Relaxed structures: Rb4CuAgP2

The Cu and Ag atoms of Rb4CuAgP2 were arranged in different patterns on the sites that they share. All patterns used one cell of 24 atoms with 6 of these sites, and the atoms and the lattice relaxed.

Rb4CuAgP2 (C2/m), C2/m order with 100% unlike pairs, relaxed in HSE06 (VASP):
{"group": "C2/m", "cell": {"a": 7.74, "b": 10.398, "c": 6.145, "beta": 91.18}, "sites": [["Ag", "2c", 0, 0, 0.5], ["Cu", "2a", 0, 0, 0], ["P", "4i", 0.2297, 0, 0.2327], ["Rb", "8j", 0.1425, 0.3309, 0.249]]}

Rb4CuAgP2 (C2/m), C2/m order with 100% unlike pairs, relaxed in PBEsol (VASP):
{"group": "C2/m", "cell": {"a": 7.649, "b": 10.251, "c": 5.965, "beta": 91.24}, "sites": [["Ag", "2c", 0, 0, 0.5], ["Cu", "2a", 0, 0, 0], ["P", "4i", 0.2325, 0, 0.2321], ["Rb", "8j", 0.1431, 0.3306, 0.2499]]}

Rb4CuAgP2 (C2/m), C2/m order with 100% unlike pairs, relaxed in r2SCAN (VASP):
{"group": "C2/m", "cell": {"a": 7.722, "b": 10.362, "c": 6.051, "beta": 91.47}, "sites": [["Ag", "2c", 0, 0, 0.5], ["Cu", "2a", 0, 0, 0], ["P", "4i", 0.2301, 0, 0.2316], ["Rb", "8j", 0.1426, 0.3311, 0.25]]}

Rb4CuAgP2 (Cm), relaxed in PBEsol (VASP):
{"group": "Cm", "cell": {"a": 14.236, "b": 10.253, "c": 9.67, "beta": 95.31}, "sites": [["Ag", "2a", 0.1688, 0, 0.8327], ["Ag", "2a", 0.1695, 0.5, 0.334], ["Ag", "2a", 0.4974, 0, 0.5051], ["Cu", "2a", 0.3335, 0, 0.6662], ["Cu", "2a", 0.3345, 0.5, 0.1611], ["Cu", "2a", 0.4962, 0.5, 0.999], ["P", "2a", 0.0013, 0, 0.7687], ["P", "2a", 0.1639, 0.5, 0.582], ["P", "2a", 0.1806, 0.5, 0.0882], ["P", "2a", 0.3303, 0, 0.4341], ["P", "2a", 0.3364, 0, 0.8979], ["P", "2a", 0.4888, 0.5, 0.2285], ["Rb", "4b", 0.0378, 0.3302, 0.8241], ["Rb", "4b", 0.1299, 0.1697, 0.5141], ["Rb", "4b", 0.2001, 0.1688, 0.1522], ["Rb", "4b", 0.3006, 0.3304, 0.846], ["Rb", "4b", 0.3686, 0.3306, 0.4874], ["Rb", "4b", 0.4626, 0.1695, 0.1774]]}

Rb4CuAgP2 (Cm), relaxed in r2SCAN (VASP):
{"group": "Cm", "cell": {"a": 14.432, "b": 10.363, "c": 9.771, "beta": 95.56}, "sites": [["Ag", "2a", 0.1692, 0, 0.8324], ["Ag", "2a", 0.1695, 0.5, 0.3343], ["Ag", "2a", 0.4971, 0, 0.5056], ["Cu", "2a", 0.3332, 0, 0.6662], ["Cu", "2a", 0.3341, 0.5, 0.1605], ["Cu", "2a", 0.4962, 0.5, 0.9987], ["P", "2a", 0.0023, 0, 0.7705], ["P", "2a", 0.1631, 0.5, 0.5813], ["P", "2a", 0.1816, 0.5, 0.0896], ["P", "2a", 0.3305, 0, 0.4359], ["P", "2a", 0.3362, 0, 0.8961], ["P", "2a", 0.4872, 0.5, 0.226], ["Rb", "4b", 0.0383, 0.3307, 0.8248], ["Rb", "4b", 0.1294, 0.1693, 0.5138], ["Rb", "4b", 0.2003, 0.1682, 0.1522], ["Rb", "4b", 0.3008, 0.3309, 0.8457], ["Rb", "4b", 0.3686, 0.3311, 0.4878], ["Rb", "4b", 0.4625, 0.1688, 0.1771]]}

Rb4CuAgP2 (C2/m), C2/m order with 33% unlike pairs, relaxed in HSE06 (VASP):
{"group": "C2/m", "cell": {"a": 14.484, "b": 10.401, "c": 9.922, "beta": 96.27}, "sites": [["Ag", "2d", 0, 0.5, 0.5], ["Ag", "4i", 0.1694, 0.5, 0.3338], ["Cu", "2a", 0, 0, 0], ["Cu", "4i", 0.1681, 0, 0.838], ["P", "4i", 0.0136, 0, 0.7745], ["P", "4i", 0.1657, 0.5, 0.5801], ["P", "4i", 0.1782, 0.5, 0.0904], ["Rb", "8j", 0.0396, 0.3306, 0.8255], ["Rb", "8j", 0.1303, 0.1693, 0.5141], ["Rb", "8j", 0.1977, 0.1682, 0.1511]]}

Rb4CuAgP2 (C2/m), C2/m order with 33% unlike pairs, relaxed in PBEsol (VASP):
{"group": "C2/m", "cell": {"a": 14.115, "b": 10.253, "c": 9.747, "beta": 95.34}, "sites": [["Ag", "2d", 0, 0.5, 0.5], ["Ag", "4i", 0.1699, 0.5, 0.3339], ["Cu", "2a", 0, 0, 0], ["Cu", "4i", 0.1683, 0, 0.8384], ["P", "4i", 0.0129, 0, 0.773], ["P", "4i", 0.1669, 0.5, 0.5819], ["P", "4i", 0.177, 0.5, 0.0883], ["Rb", "8j", 0.0388, 0.3306, 0.8249], ["Rb", "8j", 0.1303, 0.1697, 0.5147], ["Rb", "8j", 0.1976, 0.1687, 0.1512]]}

Rb4CuAgP2 (C2/m), C2/m order with 33% unlike pairs, relaxed in r2SCAN (VASP):
{"group": "C2/m", "cell": {"a": 14.295, "b": 10.364, "c": 9.863, "beta": 95.63}, "sites": [["Ag", "2d", 0, 0.5, 0.5], ["Ag", "4i", 0.1699, 0.5, 0.3345], ["Cu", "2a", 0, 0, 0], ["Cu", "4i", 0.1681, 0, 0.8381], ["P", "4i", 0.0138, 0, 0.7753], ["P", "4i", 0.1665, 0.5, 0.5815], ["P", "4i", 0.1784, 0.5, 0.0903], ["Rb", "8j", 0.0391, 0.3312, 0.8254], ["Rb", "8j", 0.1301, 0.1693, 0.5143], ["Rb", "8j", 0.1975, 0.168, 0.1509]]}
